Relaxed surfaces of Ag (P4132)

Miller indices refer to the conventional cell with roughly a = 7.0 Å. A slab's termination, or an adsorbate's site, needn't be the most stable one. Unless it was free, the lattice is the bulk crystal's, which may come from another functional.

A (211) slab (Ag80), relaxed in r2SCAN+rVV10 with the first 31 atoms held:
80
Lattice="9.9505 0 0 0 12.1868 0 0 0 25.9028" pbc="T T F"
Ag 7.095 7.201 10.934
Ag 1.244 3.139 11.016
Ag 9.388 5.307 11.046
Ag 5.343 0.508 11.358
Ag 0 7.895 11.371
Ag 4.099 3.139 11.652
Ag 8.025 11.957 11.833
Ag 2.488 0.689 12.158
Ag 6.728 4.57 12.158
Ag 2.488 8.451 12.158
Ag 0.735 10.663 12.158
Ag 8.025 9.37 12.483
Ag 4.099 6.001 12.664
Ag 0 1.245 12.945
Ag 5.343 8.632 12.958
Ag 9.388 3.833 13.27
Ag 1.244 6.001 13.3
Ag 7.095 1.939 13.382
Ag 8.339 6.601 13.512
Ag 3.364 10.663 13.676
Ag 2.12 3.139 13.806
Ag 4.413 1.245 13.919
Ag 6.219 11.263 13.888
Ag 4.975 3.833 14.244
Ag 0.367 8.632 14.231
Ag 9.074 11.263 14.524
Ag 3.05 7.895 14.706
Ag 1.753 0.508 15.03
Ag 7.463 4.389 15.03
Ag 5.71 6.601 15.03
Ag 7.463 8.813 15.03
Ag 0.023 9.363 7.273
Ag 9.393 12.019 7.499
Ag 7.15 9.944 7.817
Ag 1.21 1.972 7.889
Ag 4.186 9.259 7.982
Ag 8.48 2.503 8.059
Ag 3.357 6.558 8.098
Ag 2.043 11.25 8.224
Ag 6.213 7.311 8.264
Ag 0.419 4.655 8.525
Ag 4.939 11.781 8.464
Ag 3.07 3.858 8.815
Ag 9.048 7.252 8.794
Ag 7.541 4.877 9.042
Ag 7.394 0.281 9.256
Ag 5.779 2.596 9.349
Ag 1.745 8.599 9.297
Ag 3.196 1.273 9.615
Ag 9.116 10.097 9.812
Ag 5.036 5.273 10.036
Ag 0.354 0.516 10.143
Ag 4.406 7.905 10.373
Ag 6.2 10.063 10.479
Ag 2.143 5.956 10.55
Ag 3.364 10.653 10.66
Ag 8.29 2.561 10.85
Ag 3.054 5.291 15.402
Ag 9.029 1.897 15.501
Ag 4.958 9.399 15.715
Ag 0.379 4.552 15.815
Ag 4.343 11.969 16.105
Ag 6.217 2.014 16.158
Ag 2.084 9.998 16.377
Ag 3.397 2.534 16.47
Ag 8.371 6.561 16.507
Ag 1.193 7.139 16.655
Ag 7.099 11.174 16.772
Ag 9.323 9.219 16.969
Ag 5.353 4.648 17.06
Ag 0.027 11.864 17.111
Ag 3.976 7.251 17.357
Ag 0.789 2.399 17.642
Ag 8.216 3.927 17.593
Ag 6.595 8.378 17.678
Ag 2.37 4.762 17.927
Ag 2.541 0.241 18.06
Ag 8.042 1.269 18.15
Ag 4.365 10.147 18.257
Ag 5.346 0.66 18.457

A (310) slab (Ag100), relaxed in r2SCAN+rVV10:
100
Lattice="7.036 0 0 0 22.2499 0 0 0 25.6315" pbc="T T F"
Ag 1.173 21.888 7.392
Ag 6.86 5.785 7.814
Ag 6.637 13.924 8.035
Ag 4.962 3.407 8.083
Ag 5.769 8.554 8.124
Ag 0.43 2.065 8.381
Ag 2.116 4.214 8.36
Ag 3.442 10.073 8.373
Ag 2.252 12.761 8.436
Ag 4.035 14.998 8.367
Ag 6.039 16.895 8.407
Ag 1.648 7.848 8.582
Ag 0.456 19.469 8.645
Ag 3.22 20.536 8.566
Ag 5.674 21.734 8.574
Ag 4.204 6.068 8.739
Ag 2.925 17.693 8.717
Ag 0.683 10.526 8.813
Ag 3.147 1.182 8.932
Ag 4.914 12.299 9.302
Ag 1.444 15.367 9.304
Ag 6.739 4.299 10.11
Ag 5.07 18.943 10.088
Ag 0.934 21.901 10.187
Ag 5.585 1.659 10.307
Ag 6.485 7.125 10.264
Ag 3.672 3.559 10.526
Ag 3.792 8.219 10.465
Ag 2.02 5.922 10.634
Ag 5.768 10.078 10.643
Ag 0.411 12.792 10.649
Ag 5.772 15.083 10.612
Ag 0.548 17.515 10.601
Ag 3.214 13.941 10.846
Ag 2.772 11.053 10.865
Ag 2.267 19.533 10.917
Ag 1.344 2.243 11.148
Ag 4.33 21.513 11.107
Ag 3.288 16.726 11.333
Ag 1.252 8.689 11.467
Ag 4.728 5.732 11.715
Ag 6.772 19.969 12.155
Ag 5.033 12.238 12.294
Ag 0.971 15.192 12.346
Ag 5.772 17.195 12.523
Ag 6.487 0.483 12.551
Ag 3.798 1.689 12.722
Ag 6.032 3.433 12.656
Ag 0.476 10.888 12.732
Ag 5.587 8.35 12.824
Ag 2.069 21.687 12.808
Ag 0.28 6.098 12.909
Ag 3.994 19.149 12.899
Ag 2.514 4.355 12.976
Ag 2.969 7.305 13.08
Ag 2.254 12.843 13.108
Ag 4.489 14.846 13.286
Ag 1.515 17.799 13.338
Ag 3.254 10.068 13.476
Ag 1.21 2.055 13.917
Ag 4.77 21.349 14.165
Ag 6.806 13.312 14.299
Ag 4.862 5.544 14.483
Ag 0.812 8.524 14.524
Ag 5.785 10.504 14.715
Ag 6.732 16.096 14.785
Ag 6.29 18.984 14.767
Ag 5.538 1.865 14.998
Ag 4.066 12.522 15.03
Ag 2.253 14.955 15.019
Ag 3.929 17.246 14.982
Ag 2.25 19.959 14.989
Ag 0.154 4.229 15.106
Ag 0.274 21.819 15.166
Ag 2.067 6.128 15.324
Ag 2.967 0.663 15.368
Ag 4.452 8.136 15.445
Ag 3.221 3.488 15.521
Ag 1.552 11.094 15.543
Ag 4.962 14.671 16.328
Ag 1.396 17.738 16.329
Ag 6.665 6.606 16.7
Ag 4.201 19.512 16.818
Ag 0.686 1.72 16.893
Ag 6.443 12.344 16.915
Ag 3.974 10.568 16.987
Ag 5.166 22.189 17.049
Ag 2.156 8.303 17.058
Ag 6.738 9.501 17.066
Ag 2.521 13.142 17.224
Ag 5.77 17.277 17.195
Ag 5.634 3.573 17.271
Ag 3.948 5.723 17.25
Ag 0.517 15.04 17.265
Ag 6.96 19.964 17.258
Ag 1.444 4.38 17.549
Ag 2.251 21.483 17.508
Ag 3.119 16.114 17.597
Ag 3.342 2.003 17.818
Ag 4.691 8.149 18.24
